Relaxed surfaces of TcAs4 (C2/c)

Miller indices refer to the conventional cell with roughly a = 11.5 Å, b = 5.6 Å, c = 23.7 Å, beta = 95.4°. A slab's termination, or an adsorbate's site, needn't be the most stable one. Unless it was free, the lattice is the bulk crystal's, which may come from another functional.

A (001) slab (32 As and 8 Tc atoms), relaxed in r2SCAN:
40
Lattice="5.6249 0 0 -2.8125 5.7743 0 0 0 36.4789" pbc="T T F"
As 4.728 1.62 7.252
As 1.844 4.01 7.464
As 2.398 1.627 8.032
Tc -2.181 5.622 8.207
As -0.467 3.831 8.289
As 2.844 2.458 10.309
As 0.108 0.293 10.447
Tc -1.11 4.211 10.654
As 3.384 0.164 11.1
As 0.691 2.529 11.502
As 3.466 4.155 13.068
As 3.383 0.745 13.481
Tc 1.673 2.453 13.933
As 0.094 0.604 14.197
As 0.015 4.218 14.212
As 2.302 2.82 16.25
As -0.434 5.025 16.473
Tc 0.668 1.01 16.557
As -1.059 2.702 17.065
As 1.868 4.987 17.376
As 0.944 0.787 19.102
As 3.871 3.072 19.414
Tc 2.145 4.765 19.922
As 3.246 0.749 20.006
As 0.51 2.954 20.229
As 2.798 1.556 22.267
As 2.719 5.17 22.282
Tc 1.14 3.321 22.546
As -0.57 5.029 22.998
As -0.654 1.619 23.411
As 2.121 3.245 24.977
As -0.571 5.61 25.379
Tc 3.922 1.563 25.825
As 2.705 5.481 26.032
As -0.031 3.317 26.17
As 3.279 1.943 28.189
Tc 4.994 0.152 28.272
As 0.415 4.147 28.446
As 0.968 1.764 29.015
As -1.915 4.154 29.227

A (001) slab (32 As and 8 Tc atoms), relaxed in r2SCAN:
40
Lattice="5.6249 0 0 -2.8125 5.7743 0 0 0 36.625" pbc="T T F"
As 3.309 4.15 7.339
As 3.34 0.741 7.506
Tc 1.741 2.383 8.226
As -0.004 4.167 8.158
As 0.028 0.6 8.329
As 2.316 2.77 10.454
As -0.429 4.998 10.496
Tc 0.677 0.973 10.703
As -1.018 2.695 11.193
As 1.852 4.974 11.494
As 0.961 0.769 13.229
As 3.888 3.071 13.539
As 3.259 0.74 14.131
Tc 2.148 4.755 14.055
As 0.526 2.938 14.363
As 2.818 1.554 16.391
As 2.738 5.167 16.403
Tc 1.161 3.32 16.683
As -0.555 5.028 17.118
As -0.635 1.606 17.523
As 2.178 3.249 19.102
As -0.555 5.601 19.507
Tc 3.973 1.535 19.942
As 0.005 3.302 20.234
As 2.738 5.462 20.222
As 3.339 1.917 22.262
As 0.447 4.116 22.494
Tc 4.961 0.1 22.57
As 1.076 1.784 23.086
As -1.852 4.086 23.396
As 1.852 5.655 25.131
As 1.794 2.161 25.432
Tc 3.489 3.882 25.922
As -0.429 5.632 26.129
As -0.496 2.085 26.171
As 2.84 4.255 28.296
Tc -1.072 2.472 28.399
As 2.808 0.688 28.467
As 0.528 4.114 29.119
As 0.496 0.705 29.286

A (101) slab (96 As and 24 Tc atoms), relaxed in r2SCAN:
120
Lattice="5.6249 0 0 0 27.2779 0 0 0 28.0602" pbc="T T F"
As 4.814 7.948 6.995
As 3.623 21.587 6.995
As 0.389 1.164 7.134
As 2.423 14.803 7.134
As 5.457 5.579 7.256
As 3.022 12.392 7.309
As 2.98 19.218 7.256
As 5.416 26.031 7.309
As 2.621 7.739 7.877
As 0.192 21.378 7.877
As 2.598 0.983 7.983
As 0.215 14.622 7.983
As 3.57 4.365 8.128
As 0.977 11.272 8.101
As 4.867 18.004 8.128
As 1.836 24.911 8.101
Tc 0.757 8.842 8.913
Tc 2.056 22.481 8.913
Tc 4.427 2.13 9.012
Tc 1.682 5.84 8.955
Tc 4.87 12.738 9.048
Tc 4.01 15.769 9.012
Tc 1.13 19.479 8.955
Tc 3.568 26.377 9.048
As 0.675 3.665 10.047
As 4.65 10.395 10.029
As 2.138 17.304 10.047
As 3.787 24.034 10.029
As 0.11 6.995 10.435
As 2.702 20.633 10.435
As 5.177 0.294 10.476
As 2.36 9.642 10.547
As 3.26 13.933 10.476
As 0.453 23.281 10.547
As 2.85 2.752 10.747
As 3.391 6.273 10.706
As 5.587 16.391 10.747
As 5.047 19.912 10.706
As 0.997 13.128 10.824
As 1.816 26.767 10.824
As 2.824 8.054 12.335
As 1.74 11.28 12.28
As 5.613 21.693 12.335
As 1.073 24.919 12.28
As 3.41 4.498 12.388
As 5.027 18.137 12.388
As 2.412 1.165 12.544
As 5.094 10.502 12.504
As 0.401 14.804 12.544
As 3.343 24.141 12.504
As 0.121 3.806 12.556
As 2.692 17.445 12.556
As 4.718 0.368 12.91
As 0.65 7.1 12.915
As 3.719 14.007 12.91
As 2.162 20.739 12.915
Tc 4.484 8.677 14.003
Tc 3.494 11.676 13.964
Tc 3.953 22.316 14.003
Tc 4.944 25.314 13.964
Tc 0.681 1.963 14.097
Tc 1.671 4.962 14.057
Tc 2.131 15.602 14.097
Tc 1.141 18.601 14.057
As 3.463 6.539 15.145
As 4.975 20.178 15.145
As 1.906 13.271 15.15
As 0.906 26.91 15.15
As 2.933 9.833 15.504
As 5.224 12.474 15.516
As 5.504 23.472 15.504
As 3.213 26.113 15.516
As 2.282 3.137 15.556
As 0.531 16.776 15.556
As 0.012 5.585 15.726
As 0.598 9.141 15.672
As 2.801 19.224 15.726
As 2.215 22.78 15.672
As 4.552 2.359 15.78
As 3.885 15.998 15.78
As 3.809 0.511 17.237
As 4.628 14.15 17.237
As 0.038 10.887 17.313
As 2.775 24.526 17.313
As 0.578 7.366 17.354
As 2.234 21.005 17.354
As 5.172 3.997 17.514
As 3.265 17.636 17.514
As 2.923 6.644 17.625
As 2.365 13.345 17.585
As 5.515 20.283 17.625
As 0.448 26.984 17.585
As 1.838 3.244 18.032
As 3.487 9.974 18.013
As 0.975 16.883 18.032
As 4.95 23.613 18.013
Tc 2.057 0.901 19.012
Tc 1.615 11.509 19.048
Tc 0.755 14.54 19.012
Tc 1.198 25.147 19.048
Tc 3.569 4.797 19.147
Tc 4.495 7.799 19.105
Tc 4.868 18.436 19.147
Tc 3.943 21.438 19.105
As 0.758 9.274 19.932
As 2.054 22.912 19.932
As 3.789 2.367 19.959
As 4.648 16.006 19.959
As 5.41 12.656 20.077
As 3.027 26.295 20.077
As 5.433 5.9 20.184
As 3.004 19.539 20.184
As 0.209 1.247 20.751
As 2.645 8.06 20.804
As 2.603 14.886 20.751
As 0.168 21.699 20.804
As 3.202 12.475 20.926
As 5.236 26.114 20.926
As 2.002 5.691 21.065
As 0.811 19.33 21.065

A (110) slab (96 As and 24 Tc atoms), relaxed in r2SCAN with the first 64 atoms held:
120
Lattice="6.4228 0 0 -1.6525 23.7809 0 0 0 31.1435" pbc="T T F"
As 0.295 0.823 11.678
As 0.331 16.994 11.922
As 2.976 7.806 12.154
As 2.135 19.695 12.184
As 3.057 21.957 12.211
As 2.434 1.93 12.274
As 4.772 4.689 12.303
As 5.287 7.066 12.634
As 1.141 10.644 12.551
Tc -0.178 19.384 12.887
As 3.505 10.041 12.987
As 5.225 13.569 12.983
Tc 2.485 4.225 13.083
As 3.443 16.544 13.335
As 1.166 12.965 13.419
As 3.958 18.921 13.667
As -0.126 21.68 13.695
As 5.673 1.652 13.759
As 0.172 3.914 13.786
As -0.669 15.804 13.815
As 1.976 6.615 14.047
As 2.013 22.786 14.292
Tc 3.345 1.545 14.522
As 0.255 9.758 14.608
Tc -0.352 7.425 14.939
As 4.253 12.6 15.039
As 0.577 18.466 15.222
As 1.066 1.011 15.318
As 3.454 3.873 15.3
Tc 4.337 10.044 15.293
As 2.547 15.758 15.465
As 3.72 7.681 15.559
Tc 1.93 13.394 15.73
As 2.813 19.566 15.723
As -1.222 22.428 15.705
As 5.69 4.973 15.802
As 2.014 10.839 15.985
Tc 0.196 16.014 16.085
As -0.411 13.68 16.416
Tc 2.922 21.894 16.501
As 4.254 0.652 16.732
As 4.291 16.823 16.976
As 0.513 7.635 17.208
As -0.328 19.524 17.238
As -0.03 1.759 17.328
As 0.594 21.786 17.265
As 2.309 4.518 17.357
As 5.101 10.473 17.605
As 2.824 6.894 17.688
Tc 3.782 19.213 17.941
As 1.042 9.87 18.041
As 2.762 13.398 18.037
Tc 0.022 4.054 18.137
As 0.98 16.373 18.389
As 5.126 12.794 18.473
As 1.495 18.75 18.721
As 3.833 21.509 18.75
As 3.21 1.481 18.813
As 4.131 3.743 18.84
As 3.291 15.633 18.869
As 5.936 6.444 19.101
As -0.451 22.615 19.346
Tc 0.882 1.374 19.576
As 4.215 9.587 19.662
As 1.06 4.56 6.923
As 5.388 2.705 7.27
As 0.529 6.564 8.105
Tc 5.119 4.917 8.269
As 1.933 1.699 8.531
As 2.71 4.013 8.712
As 4.09 6.877 9.193
Tc 5.92 1.666 9.401
As 2.513 10.004 9.351
As 4.607 23.123 9.378
Tc 1.883 7.598 9.902
As 0.069 12.664 10.048
As 3.546 1.094 10.249
As 5.992 4.047 10.288
As 4.999 15.941 10.331
As 3.018 18.488 10.254
Tc 0.347 10.223 10.387
As -0.463 7.986 10.533
As 1.394 22.482 10.477
As 4.352 11.073 10.724
As -1.226 19.738 10.725
As 1.754 5.127 10.775
Tc 4.336 13.653 10.808
Tc 2.705 16.155 11.174
As 1.959 13.845 11.264
Tc -0.974 22.047 11.378
Tc 3.611 7.271 20.082
As 1.851 12.418 20.138
As 4.453 18.281 20.247
As 1.124 3.665 20.262
Tc 1.89 9.818 20.378
As 4.899 0.93 20.521
As 0.239 15.51 20.487
As 1.139 7.502 20.73
As 0.22 19.376 20.715
Tc -0.453 13.236 20.786
As 2.737 22.315 20.77
As 3.281 4.81 20.853
As -0.429 10.686 21.058
Tc 4.322 15.86 21.077
As 3.654 13.492 21.533
As 1.691 0.291 21.613
Tc 0.372 21.698 21.629
As 2.06 16.512 21.988
As 4.938 7.407 22.119
As 3.507 19.4 22.339
As 4.355 21.692 22.489
As 2.752 10.302 22.587
Tc 1.068 18.74 22.767
As -0.738 16.848 23.032
As 5.082 9.698 23.09
As 0.337 13.268 23.175
As 2.677 12.532 23.587
As 1.03 20.979 23.799
As 1.091 15.508 24.001
As -1.225 18.874 24.136

A (11-1) slab (96 As and 24 Tc atoms), relaxed in r2SCAN with the first 51 atoms held:
120
Lattice="6.4228 0 0 2.3072 24.1446 0 0 0 29.3082" pbc="T T F"
As 5.917 3.91 11.516
As 8.435 23.084 11.548
As 3.958 19.174 11.746
As 1.73 5.091 11.776
As 3.443 16.78 11.92
As 3.529 1.115 12.132
As 5.225 13.797 12.198
As 1.141 10.847 12.388
As 5.754 16.156 12.544
As 2.976 7.988 12.594
As 7.589 13.298 12.75
As 3.505 10.348 12.94
As 5.2 23.029 13.006
As 5.287 7.365 13.218
As 4.772 4.971 13.392
As 7 19.054 13.362
As 0.295 1.06 13.589
As 2.813 20.234 13.622
As 2.434 2.267 13.941
Tc 2.922 22.674 13.896
As 2.547 16.457 14.167
Tc 2.485 4.681 14.251
As 4.253 13.28 14.411
As 6.678 10.411 14.584
As 1.976 7.22 14.694
Tc 6.618 16.837 14.719
As 7.017 22.728 14.665
Tc 1.93 14.201 14.921
As 6.595 4.524 15.004
As 6.095 20.511 15.112
Tc 4.337 10.834 15.195
Tc 6.071 8.198 15.397
As 4.291 17.815 15.422
As 5.673 2.307 15.451
As 6.012 14.624 15.531
As 2.014 11.755 15.705
As 3.72 8.578 15.949
Tc 3.782 20.354 15.864
Tc 3.345 2.361 16.22
As 3.833 22.768 16.175
As 3.454 4.801 16.493
As 5.972 23.975 16.526
As 7.917 20.064 16.724
As 5.69 5.981 16.754
As 7.402 17.671 16.898
As 1.066 2.006 17.11
As 2.762 14.688 17.176
As 5.101 11.737 17.366
As 3.291 17.047 17.522
As 6.936 8.879 17.572
As 5.126 14.189 17.728
As 7.591 12.914 7.222
As 3.58 10.053 7.329
As 5.378 7.04 7.514
As 7.706 15.357 7.709
As 3.499 12.436 7.84
As 5.873 9.397 7.938
As 1.355 6.586 8.037
As 7.536 22.707 8.054
As 3.015 18.2 8.381
As 0.66 4.295 8.462
As 2.658 0.213 8.613
As 5.188 19.519 8.695
As 4.898 1.113 9.007
As 5.127 15.545 9.077
Tc 5.424 21.905 9.056
Tc 4.988 3.717 9.383
As 6.68 12.346 9.416
As 4.37 6.275 9.628
As 2.661 9.523 9.568
Tc 2.66 15.923 9.649
As 2.97 21.939 9.555
As 2.585 3.622 9.929
Tc 4.369 13.355 9.901
As 2.141 19.663 10.103
Tc 6.741 9.904 10.227
Tc 2.057 7.281 10.395
As 6.752 16.943 10.436
As 1.677 1.416 10.478
As 2.021 13.734 10.518
As 4.441 10.864 10.7
As 6.133 7.638 10.921
Tc 6.248 19.449 10.871
As 6.331 21.864 11.214
Tc 5.784 1.444 11.274
As 7.47 11.239 17.928
As 2.715 23.93 17.985
As 2.805 8.225 18.196
As 2.314 5.803 18.38
As 4.537 19.963 18.351
As 4.177 1.972 18.547
As 6.752 21.151 18.603
As 6.324 3.181 18.866
Tc 6.858 23.655 18.912
As 6.686 17.292 19.144
Tc 6.447 5.577 19.231
As 1.858 14.14 19.591
As 5.912 8.085 19.701
As 4.293 11.325 19.661
Tc 5.917 15.085 19.748
Tc 4.353 17.719 19.716
As 4.495 23.637 19.666
As 4.132 5.403 20.005
Tc 1.917 11.621 20.075
Tc 3.532 9.075 20.231
As 3.608 21.399 20.199
As 2.095 18.655 20.301
As 3.227 3.166 20.523
As 6.17 12.765 20.637
As 3.729 15.527 20.628
Tc 7.647 20.826 20.724
Tc 0.803 3.146 21.023
As 1.245 9.484 20.99
As 5.419 0.235 21.056
As 0.956 5.532 21.482
As 5.792 18.863 21.541
As 1.311 0.709 21.602
As 3.198 6.979 21.594
As 5.428 21.135 21.896
As 5.049 2.503 22.066
